Relaxed structures: Pna21 MgGeN2(100) on I4/mmm Li2CN2(101)

2 cells of MgGeN2(100) on 4 of Li2CN2(101), with [001] along [11-1]; the film is strained by +3.0% and −2.0% in the plane and −0.7% along its normal. The learned potential PET-MAD placed the film on the substrate, for up to three pairs of terminations. DFT then relaxed up to 6 Å on each side of the interface, with the rest of the substrate held and the rest of the film rigid, and the same atoms of each slab alone.

The interface (24 C, 28 Ge, 48 Li, 28 Mg and 104 N atoms), relaxed in r2SCAN+rVV10:
232
Lattice="-1.8176 4.7268 0 -12.7232 -4.7268 0 0 0 50.4" pbc="T T F"
Li -10.906 -0.45 6.518
Li -7.27 -0.451 6.518
Li -3.635 -0.451 6.518
Li -1.818 4.276 6.518
N -12.721 -1.202 6.809
N -9.085 -1.202 6.809
N -5.45 -1.202 6.809
N -3.633 3.525 6.809
C -12.722 -2.346 7.236
C -9.087 -2.346 7.236
C -7.269 2.38 7.236
C -3.634 2.38 7.236
N -12.723 -3.498 7.67
N -10.906 1.228 7.67
N -7.27 1.228 7.67
N -3.635 1.228 7.67
Li -12.722 0.399 8.072
Li -9.087 0.399 8.072
Li -5.452 0.399 8.072
Li -1.817 0.399 8.072
Li -12.726 -3.586 9.732
Li -10.908 1.141 9.732
Li -7.273 1.141 9.732
Li -3.638 1.141 9.732
N -12.725 0.27 10.123
N -9.089 0.27 10.123
N -5.454 0.27 10.123
N -1.819 0.27 10.123
C -12.724 -0.865 10.584
C -9.089 -0.865 10.584
C -5.454 -0.865 10.584
C -3.636 3.862 10.584
N -12.723 -2 11.045
N -9.088 -2 11.045
N -5.453 -2 11.045
N -3.635 2.727 11.045
Li -10.906 -2.879 11.411
Li -9.088 1.848 11.411
Li -5.453 1.848 11.411
Li -1.818 1.848 11.411
Li -12.723 -2.18 13.089
Li -9.088 -2.18 13.089
Li -7.27 2.547 13.089
Li -3.635 2.547 13.089
N -10.906 -3.058 13.454
N -9.088 1.669 13.454
N -5.453 1.669 13.454
N -1.818 1.669 13.454
C -12.723 0.533 13.927
C -9.088 0.533 13.927
C -5.453 0.533 13.927
C -1.818 0.533 13.927
N -12.723 -0.603 14.401
N -9.088 -0.603 14.401
N -5.453 -0.602 14.401
N -1.818 -0.602 14.401
Li -10.906 -1.481 14.766
Li -7.27 -1.481 14.766
Li -5.453 3.246 14.766
Li -1.818 3.246 14.766
Li -12.723 -0.782 16.444
Li -9.088 -0.782 16.444
Li -5.453 -0.782 16.444
Li -3.635 3.945 16.444
N -10.906 -1.66 16.81
N -7.27 -1.66 16.81
N -5.453 3.067 16.81
N -1.818 3.067 16.81
C -10.906 -2.796 17.283
C -9.088 1.931 17.283
C -5.453 1.931 17.283
C -1.818 1.931 17.283
N -10.906 -3.931 17.756
N -9.088 0.795 17.756
N -5.453 0.795 17.756
N -1.818 0.795 17.756
Li -10.906 -0.083 18.122
Li -7.27 -0.083 18.122
Li -3.635 -0.083 18.122
Li -1.818 4.644 18.122
Li -12.723 0.616 19.8
Li -9.088 0.616 19.8
Li -5.453 0.616 19.8
Li -1.818 0.616 19.8
N -1.787 4.418 20.1
N -10.908 -0.313 20.171
N -7.287 -0.297 20.154
N -3.641 -0.168 20.193
C -3.695 -1.325 20.598
C -1.708 3.288 20.572
C -10.89 -1.427 20.7
C -7.323 -1.41 20.67
N -5.56 2.246 21.014
N -1.648 2.166 21.068
N -7.347 -2.523 21.197
N -10.871 -2.524 21.257
Li -7.328 1.286 21.431
Li -3.594 1.514 21.444
Li -12.652 -3.61 21.567
Li -10.96 1.175 21.628
Li -5.541 2.351 23.021
Li -1.707 2.685 23.041
Li -7.012 -2.304 23.198
Li -10.931 -1.626 23.311
N -7.338 1.038 23.421
N -3.672 1.898 23.423
N -1.843 4.553 23.469
N -10.981 0.448 23.656
C -12.64 -3.744 23.841
C -6.67 0.089 23.858
C -9.178 -3.183 24.2
N -12.528 -2.557 24.166
C -3.311 1.008 24.177
N -6.031 -0.849 24.296
N -9.168 -2.031 24.666
Li -12.918 -0.66 24.66
Li -9.2 -0.002 24.652
Li -3.323 3.528 24.866
N -2.922 0.146 24.96
Li -7.165 2.235 24.978
Mg -12.265 -2.671 26.494
N -13.059 -0.753 26.53
Mg -5.84 -0.311 26.58
N -9.514 0.228 26.621
N -6.663 1.546 26.586
N -3.195 2.65 26.675
Ge -9.02 -1.518 26.763
Ge -2.698 0.904 26.776
N -7.301 -1.646 27.31
N -0.963 0.768 27.304
Mg -11.519 0.192 27.42
Ge -8.266 1.405 27.415
Ge -1.912 3.825 27.397
N -10.34 -2.533 27.51
Mg -5.154 2.584 27.465
N -3.974 -0.148 27.584
N -8.086 1.002 29.245
N -1.718 3.39 29.232
Ge -10.638 -2.105 29.346
Mg -7.432 -0.993 29.32
Mg -1.07 1.39 29.303
N -11.416 -0.425 29.429
Ge -4.28 0.266 29.38
N -5.06 1.943 29.467
N -11.851 -3.293 30.044
N -5.503 -0.936 30.055
Ge -13.14 -0.349 30.132
Ge -6.783 2.014 30.141
Mg -9.928 0.792 30.2
Mg -3.556 3.168 30.197
N -9.002 -2.036 30.26
N -2.635 0.337 30.271
N -13.091 -0.837 31.943
N -6.729 1.527 31.943
Mg -12.193 -2.745 32.018
Mg -5.831 -0.382 32.018
Ge -9.045 -1.525 32.071
Ge -2.683 0.839 32.071
N -9.57 0.247 32.16
N -3.208 2.61 32.16
N -7.33 -1.61 32.776
N -0.968 0.753 32.776
Mg -11.526 0.198 32.913
Ge -8.353 1.44 32.87
Mg -5.164 2.561 32.913
Ge -1.992 3.803 32.87
N -10.333 -2.529 32.993
N -3.972 -0.165 32.993
Mg -7.437 -0.982 34.749
N -8.061 1.017 34.669
Mg -1.075 1.381 34.749
N -1.699 3.38 34.669
Ge -10.625 -2.105 34.793
Ge -4.264 0.258 34.793
N -11.42 -0.428 34.886
N -5.058 1.936 34.886
N -11.843 -3.298 35.501
N -5.482 -0.935 35.501
Ge -13.135 -0.342 35.591
Mg -9.919 0.799 35.645
Ge -6.774 2.021 35.591
Mg -3.558 3.163 35.645
N -9.001 -2.018 35.718
N -2.639 0.345 35.718
N -13.091 -0.837 37.393
N -6.729 1.527 37.393
Mg -12.193 -2.745 37.468
Ge -9.045 -1.525 37.522
Mg -5.831 -0.382 37.468
Ge -2.683 0.839 37.522
N -9.57 0.247 37.611
N -3.208 2.61 37.611
N -7.33 -1.61 38.227
N -0.968 0.753 38.227
Ge -8.353 1.44 38.321
Ge -1.992 3.803 38.321
N -10.333 -2.529 38.443
N -3.972 -0.165 38.443
Mg -11.526 0.198 38.363
Mg -5.164 2.561 38.363
N -8.051 1.023 40.13
N -1.689 3.387 40.13
Ge -10.606 -2.123 40.247
Mg -7.436 -0.982 40.214
Ge -4.245 0.241 40.247
Mg -1.074 1.381 40.214
N -11.421 -0.448 40.322
N -5.06 1.916 40.322
N -11.849 -3.292 40.951
N -5.488 -0.929 40.951
Ge -13.116 -0.321 41.006
Mg -9.95 0.782 41.03
Ge -6.754 2.043 41.006
Mg -3.588 3.145 41.03
N -8.986 -2.014 41.15
N -2.624 0.349 41.15
N -13.071 -0.857 42.858
N -6.71 1.507 42.858
Mg -12.148 -2.731 42.993
Ge -9.122 -1.609 43.024
Mg -5.786 -0.367 42.993
Ge -2.76 0.754 43.024
N -9.603 0.212 43.061
N -3.241 2.575 43.061
Ge -8.444 1.524 43.381
Ge -2.082 3.887 43.381
N -7.331 -1.611 43.577
N -0.969 0.753 43.577
Mg -11.541 0.277 43.804
Mg -5.179 2.641 43.804
N -10.362 -2.546 43.888
N -4 -0.183 43.888

The strained slab of Pna21 MgGeN2(100) alone (28 Ge, 28 Mg and 56 N atoms), relaxed in r2SCAN+rVV10:
112
Lattice="-1.8176 4.7268 0 -12.7232 -4.7268 0 0 0 30.72" pbc="T T F"
Mg -12.233 -2.64 6.746
N -13.043 -0.798 6.669
Mg -5.872 -0.277 6.746
N -6.681 1.565 6.669
N -9.586 0.283 6.984
N -3.225 2.647 6.984
Ge -9.031 -1.369 7.155
Ge -2.67 0.994 7.155
N -7.291 -1.588 7.492
N -0.93 0.775 7.492
Ge -8.238 1.461 7.523
Ge -1.877 3.825 7.523
Mg -11.569 0.22 7.558
Mg -5.207 2.583 7.558
N -10.334 -2.511 7.701
N -3.973 -0.148 7.701
N -8.076 1.059 9.4
N -1.714 3.422 9.4
Ge -10.651 -2.064 9.541
Mg -7.414 -0.935 9.515
Ge -4.29 0.299 9.541
Mg -1.053 1.428 9.515
N -11.426 -0.391 9.607
N -5.064 1.972 9.607
N -11.85 -3.266 10.223
N -5.488 -0.903 10.223
Ge -13.144 -0.325 10.298
Mg -9.919 0.829 10.338
Ge -6.783 2.038 10.298
Mg -3.558 3.192 10.338
N -9.001 -1.996 10.424
N -2.639 0.367 10.424
N -13.092 -0.804 12.107
N -6.73 1.56 12.107
Mg -12.194 -2.712 12.182
Ge -9.046 -1.492 12.236
Mg -5.832 -0.349 12.182
Ge -2.684 0.872 12.236
N -9.571 0.28 12.325
N -3.21 2.643 12.325
N -7.331 -1.577 12.94
N -0.969 0.786 12.94
Ge -8.355 1.473 13.034
Ge -1.993 3.836 13.034
Mg -11.527 0.231 13.077
Mg -5.165 2.594 13.077
N -10.335 -2.496 13.157
N -3.973 -0.132 13.157
N -8.062 1.05 14.833
N -1.7 3.413 14.833
Mg -7.438 -0.949 14.913
Mg -1.076 1.414 14.913
Ge -10.627 -2.072 14.957
Ge -4.265 0.291 14.957
N -11.421 -0.395 15.05
N -5.059 1.969 15.05
N -11.845 -3.265 15.665
N -5.483 -0.902 15.665
Ge -13.136 -0.309 15.755
Mg -9.92 0.832 15.809
Ge -6.775 2.054 15.755
Mg -3.559 3.196 15.809
N -9.002 -1.985 15.883
N -2.64 0.378 15.883
Mg -12.194 -2.712 17.633
N -13.092 -0.804 17.558
Mg -5.832 -0.349 17.633
N -6.73 1.56 17.558
Ge -9.046 -1.492 17.686
Ge -2.684 0.872 17.686
N -9.571 0.28 17.775
N -3.21 2.643 17.775
N -7.331 -1.577 18.391
N -0.969 0.786 18.391
Mg -11.527 0.231 18.528
Ge -8.355 1.473 18.485
Mg -5.165 2.594 18.528
Ge -1.993 3.836 18.485
N -10.335 -2.496 18.608
N -3.973 -0.132 18.608
N -8.052 1.057 20.294
N -1.69 3.42 20.294
Ge -10.608 -2.09 20.412
Mg -7.437 -0.949 20.378
Ge -4.246 0.274 20.412
Mg -1.076 1.414 20.378
N -11.423 -0.415 20.486
N -5.061 1.949 20.486
N -11.85 -3.259 21.116
N -5.489 -0.896 21.116
Ge -13.117 -0.288 21.17
Mg -9.951 0.815 21.194
Ge -6.755 2.076 21.17
Mg -3.589 3.178 21.194
N -8.987 -1.981 21.314
N -2.626 0.382 21.314
N -13.072 -0.824 23.022
N -6.711 1.54 23.022
Mg -12.149 -2.698 23.158
Ge -9.123 -1.576 23.188
Mg -5.787 -0.334 23.158
N -9.604 0.245 23.226
Ge -2.761 0.787 23.188
N -3.243 2.608 23.226
Ge -8.445 1.557 23.545
Ge -2.084 3.92 23.545
N -7.332 -1.578 23.741
N -0.97 0.786 23.741
Mg -11.542 0.31 23.968
Mg -5.18 2.674 23.968
N -10.363 -2.513 24.052
N -4.001 -0.15 24.052
